Relaxed surfaces of Cd3Se2S (Cmc21)

Miller indices refer to the conventional cell with roughly a = 12.8 Å, b = 7.4 Å, c = 6.9 Å. A slab's termination, or an adsorbate's site, needn't be the most stable one. Unless it was free, the lattice is the bulk crystal's, which may come from another functional.

A (100) slab (12 Cd, 4 S and 8 Se atoms), relaxed in r2SCAN+rVV10:
24
Lattice="6.9365 0 0 0 7.372 0 0 0 24.9877" pbc="T T F"
Se 6.128 1.361 6.987
Se 2.66 6.011 6.987
Cd 3.727 0.85 7.751
Cd 0.259 6.522 7.751
Cd 0.038 2.53 9.17
Cd 3.507 4.842 9.17
S 2.601 2.459 9.323
S 6.07 4.913 9.323
Se 6.047 1.245 11.335
Se 2.578 6.127 11.335
Cd 3.388 1.282 11.447
Cd 6.856 6.09 11.447
Cd 6.856 2.404 13.541
Cd 3.388 4.968 13.541
Se 2.578 2.441 13.653
Se 6.047 4.931 13.653
S 6.07 1.227 15.665
S 2.601 6.145 15.665
Cd 3.507 1.156 15.817
Cd 0.038 6.216 15.817
Cd 0.259 2.836 17.236
Cd 3.727 4.536 17.236
Se 2.66 2.325 18.001
Se 6.128 5.047 18.001

A (110) slab (12 Cd, 4 S and 8 Se atoms), relaxed in r2SCAN+rVV10 with the first 8 atoms held:
24
Lattice="6.9365 0 0 0 7.3773 0 0 0 25.0865" pbc="T T F"
Se 2.645 1.247 11.424
Cd 0 1.271 11.382
Cd 3.468 6.117 11.511
Se 6.114 6.141 11.469
Cd 3.468 2.536 13.576
Se 6.114 2.488 13.576
S 2.65 4.935 13.598
Cd 0.112 4.958 13.637
Se 6.193 6.026 6.999
S 2.697 1.334 7.117
Cd 0.376 0.837 7.744
Cd 3.797 6.595 7.691
Cd 3.553 2.427 9.207
Cd 6.891 4.873 9.249
S 6.117 2.435 9.283
Se 2.632 4.908 9.321
Se 2.625 1.209 15.689
Cd 3.542 6.087 15.708
S 6.113 6.113 15.693
Cd 6.884 1.173 15.772
Cd 0.308 4.522 17.287
Cd 3.781 2.848 17.362
Se 6.192 2.302 18.035
Se 2.711 5.09 17.989

A (310) slab (18 Cd, 6 S and 12 Se atoms), relaxed in r2SCAN+rVV10:
36
Lattice="6.9365 0 0 0 12.7718 0 0 0 23.1339" pbc="T T F"
Se 2.733 4.249 6.941
Se 2.715 12.769 6.993
S 2.678 8.545 7.101
Cd 0.38 4.269 7.852
Cd 0.375 12.707 7.943
Cd 0.418 8.591 7.958
Cd 3.339 6.424 8.261
Cd 3.472 10.615 8.279
Cd 3.331 2.137 8.384
Se 6.035 2.122 8.593
Se 6.026 6.422 8.552
S 6.052 10.636 8.58
Se 2.543 6.351 10.838
Se 2.536 10.661 10.815
S 2.556 2.157 10.852
Cd 6.814 10.652 11.04
Cd 0.014 2.197 11.102
Cd 6.831 6.324 11.1
Cd 3.363 0.071 12.034
Cd 3.483 4.198 12.032
Cd 3.346 8.514 12.094
Se 6.011 0.044 12.295
S 6.024 4.238 12.281
Se 6.004 8.505 12.319
Se 2.566 4.273 14.541
S 2.583 8.531 14.554
Se 2.558 12.745 14.582
Cd 6.799 4.258 14.75
Cd 0.004 8.552 14.855
Cd 6.807 12.742 14.873
Cd 3.843 6.46 15.191
Cd 3.887 10.576 15.175
Cd 3.849 2.126 15.282
S 6.146 10.622 16.032
Se 6.183 6.398 16.141
Se 6.201 2.146 16.193

A (010) slab (18 Cd, 6 S and 12 Se atoms), relaxed in r2SCAN+rVV10:
36
Lattice="6.9365 0 0 0 12.7809 0 0 0 23.1239" pbc="T T F"
Se 6.185 4.296 6.992
Se 6.185 8.485 6.992
S 6.163 0 7.053
Cd 3.894 0 7.876
Cd 3.844 4.326 7.943
Cd 3.844 8.455 7.943
Cd 6.808 2.098 8.263
Cd 6.808 10.683 8.263
Cd 6.933 6.39 8.395
Se 2.559 2.132 8.548
Se 2.559 10.649 8.548
S 2.594 6.39 8.619
Se 6.008 2.12 10.837
S 6.016 6.39 10.822
Se 6.008 10.661 10.837
Cd 3.468 6.39 11.039
Cd 3.361 2.07 11.097
Cd 3.361 10.71 11.097
Cd 6.829 4.32 12.027
Cd 6.829 8.461 12.027
Cd 0 0 12.085
S 2.548 0 12.302
Se 2.54 4.271 12.287
Se 2.54 8.51 12.287
S 6.063 0 14.504
Se 6.027 4.258 14.576
Se 6.027 8.522 14.576
Cd 3.464 0 14.729
Cd 3.34 4.292 14.861
Cd 3.34 8.489 14.861
Cd 0.376 2.065 15.181
Cd 0.425 6.39 15.248
Cd 0.376 10.716 15.181
Se 2.716 2.094 16.132
S 2.694 6.39 16.071
Se 2.716 10.687 16.132
